Relaxed structures: Fm-3m MgO(100) on F-43m ScNiSb(100)

4 cells of MgO(100) on 2 of ScNiSb(100), with [01-1] along [001]; the film is strained by +2.5% and +2.5% in the plane and −1.1% along its normal. The learned potential PET-MAD placed the film on the substrate, for up to three pairs of terminations. DFT then relaxed up to 6 Å on each side of the interface, with the rest of the substrate held and the rest of the film rigid, and the same atoms of each slab alone.

The interface (36 Mg, 16 Ni, 36 O, 16 Sb and 16 Sc atoms), relaxed in r2SCAN+rVV10:
120
Lattice="4.2891 4.2891 0 -4.2891 4.2891 0 0 0 56" pbc="T T F"
Ni 0.002 6.431 6.845
Sb -0.002 0.063 7.959
Sb -0.002 4.222 7.964
Sc -2.136 2.144 8.089
Sc 2.133 2.144 8.089
Ni -2.144 4.288 9.575
Ni 2.146 4.287 9.575
Sc 0 4.291 11.044
Sc 0.001 8.575 11.044
Sb -2.142 2.142 11.076
Sb 2.139 2.143 11.076
Ni 0 2.145 12.561
Ni 0 6.434 12.561
Sb 0 0 14.078
Sc -2.145 2.145 14.078
Sc 2.145 2.145 14.078
Sb 0 4.289 14.078
Ni -2.145 4.289 15.594
Ni 2.145 4.289 15.594
Sc 0 0 17.111
Sb -2.145 2.145 17.111
Sb 2.145 2.145 17.111
Sc 0 4.289 17.111
Ni 0 2.145 18.627
Ni 0 6.434 18.627
Sb 0 0 20.144
Sc -2.145 2.145 20.144
Sc 2.145 2.145 20.144
Sb 0 4.289 20.144
Ni -2.145 4.289 21.66
Ni 2.145 4.289 21.66
Sc 0 0 23.176
Sb -2.145 2.145 23.176
Sb 2.145 2.145 23.176
Sc 0 4.289 23.176
Ni 0 2.145 24.693
Ni 0 6.434 24.693
Sc -2.136 2.145 26.217
Sc 2.137 2.145 26.217
Sb 0 4.295 26.187
Sb 0 8.572 26.187
Ni -2.144 4.289 27.695
Ni 2.145 4.29 27.695
Sc 0.001 0.011 29.166
Sc 0.001 4.279 29.166
Sb -2.115 6.434 29.287
Sb 2.116 6.434 29.288
Ni 0.001 2.147 30.665
O 0.006 2.15 32.603
Mg -2.099 6.439 32.599
Mg 2.111 6.439 32.599
O -2.138 4.294 32.673
Mg 0.006 4.343 32.719
O 2.151 4.294 32.673
O 0.006 6.439 32.687
Mg 0.006 8.534 32.719
O 0.006 0.016 34.748
O -2.128 2.15 34.73
Mg 0.006 2.15 34.741
O 2.14 2.15 34.73
Mg -2.138 4.294 34.731
O 0.006 4.283 34.748
Mg 2.151 4.294 34.731
Mg 0.006 6.439 34.747
Mg 0.006 0.008 36.813
Mg -2.136 2.15 36.805
O 0.006 2.15 36.813
Mg 2.148 2.15 36.805
O -2.138 4.294 36.811
Mg 0.006 4.292 36.813
O 2.151 4.294 36.811
O 0.006 6.439 36.809
O -2.138 2.15 38.882
Mg 0.006 2.15 38.882
O -4.283 4.294 38.882
Mg -2.138 4.294 38.882
O 0.006 4.294 38.882
Mg 2.151 4.294 38.882
O -2.138 6.439 38.882
Mg 0.006 6.439 38.882
Mg -2.138 2.15 40.951
O 0.006 2.15 40.951
Mg -4.283 4.294 40.951
O -2.138 4.294 40.951
Mg 0.006 4.294 40.951
O 2.151 4.294 40.951
Mg -2.138 6.439 40.951
O 0.006 6.439 40.951
O -2.138 2.15 43.02
Mg 0.006 2.15 43.02
O -4.283 4.294 43.02
Mg -2.138 4.294 43.02
O 0.006 4.294 43.02
Mg 2.151 4.294 43.02
O -2.138 6.439 43.02
Mg 0.006 6.439 43.02
Mg 0.004 0.004 45.092
Mg -2.141 2.148 45.092
O 0.005 2.148 45.077
Mg 2.148 2.148 45.092
O -2.14 4.293 45.077
Mg 0.004 4.293 45.092
O 2.149 4.293 45.077
O 0.005 6.437 45.077
O -2.14 2.147 47.144
O -4.285 4.292 47.144
O 0.004 4.292 47.144
O -2.141 6.436 47.144
Mg 0.006 2.148 47.162
Mg -2.138 4.293 47.162
Mg 2.151 4.293 47.162
Mg 0.006 6.438 47.162
Mg -2.138 2.147 49.223
O 0.006 2.147 49.245
Mg -4.283 4.291 49.223
O -2.139 4.292 49.245
Mg 0.006 4.291 49.223
O 2.15 4.292 49.245
Mg -2.138 6.436 49.223
O 0.006 6.436 49.245

The strained slab of Fm-3m MgO(100) alone (36 Mg and 36 O atoms), relaxed in r2SCAN+rVV10:
72
Lattice="4.2891 4.2891 0 -4.2891 4.2891 0 0 0 30.24" pbc="T T F"
O 0.009 2.152 6.811
O -2.136 4.296 6.811
O 2.153 4.296 6.811
O 0.009 6.441 6.811
Mg -2.136 2.151 6.855
Mg -4.28 4.296 6.855
Mg 0.009 4.296 6.855
Mg -2.136 6.441 6.855
O -2.136 2.152 8.911
Mg 0.009 2.152 8.903
O -4.28 4.296 8.911
Mg -2.136 4.296 8.903
O 0.009 4.296 8.911
Mg 2.153 4.296 8.903
O -2.136 6.441 8.911
Mg 0.009 6.441 8.903
Mg -2.136 2.152 10.98
O 0.009 2.152 10.979
Mg -4.28 4.296 10.98
O -2.136 4.296 10.979
Mg 0.009 4.296 10.98
O 2.153 4.296 10.979
Mg -2.136 6.441 10.98
O 0.009 6.441 10.979
O -2.136 2.152 13.051
Mg 0.009 2.152 13.051
O -4.28 4.296 13.051
Mg -2.136 4.296 13.051
O 0.009 4.296 13.051
Mg 2.154 4.296 13.051
O -2.136 6.441 13.051
Mg 0.009 6.441 13.051
Mg -2.136 2.152 15.12
O 0.009 2.152 15.12
Mg -4.28 4.296 15.12
O -2.136 4.296 15.12
Mg 0.009 4.296 15.12
O 2.154 4.296 15.12
Mg -2.136 6.441 15.12
O 0.009 6.441 15.12
O -2.136 2.152 17.189
Mg 0.009 2.152 17.189
O -4.28 4.296 17.189
Mg -2.136 4.296 17.189
O 0.009 4.296 17.189
Mg 2.154 4.296 17.189
O -2.136 6.441 17.189
Mg 0.009 6.441 17.189
O 0.007 2.15 19.246
O -2.137 4.295 19.246
O 2.152 4.295 19.246
O 0.007 6.439 19.246
Mg 0.007 0.006 19.261
Mg -2.138 2.151 19.261
Mg 2.151 2.15 19.261
Mg 0.007 4.295 19.261
O -2.138 2.15 21.313
Mg 0.009 2.151 21.331
O -4.282 4.294 21.313
Mg -2.136 4.295 21.331
O 0.007 4.294 21.313
Mg 2.153 4.295 21.331
O -2.138 6.439 21.313
Mg 0.009 6.44 21.331
Mg -2.136 2.149 23.392
O 0.008 2.149 23.414
Mg -4.28 4.293 23.392
O -2.136 4.294 23.414
Mg 0.009 4.293 23.392
O 2.153 4.294 23.414
Mg -2.136 6.438 23.392
O 0.008 6.438 23.414
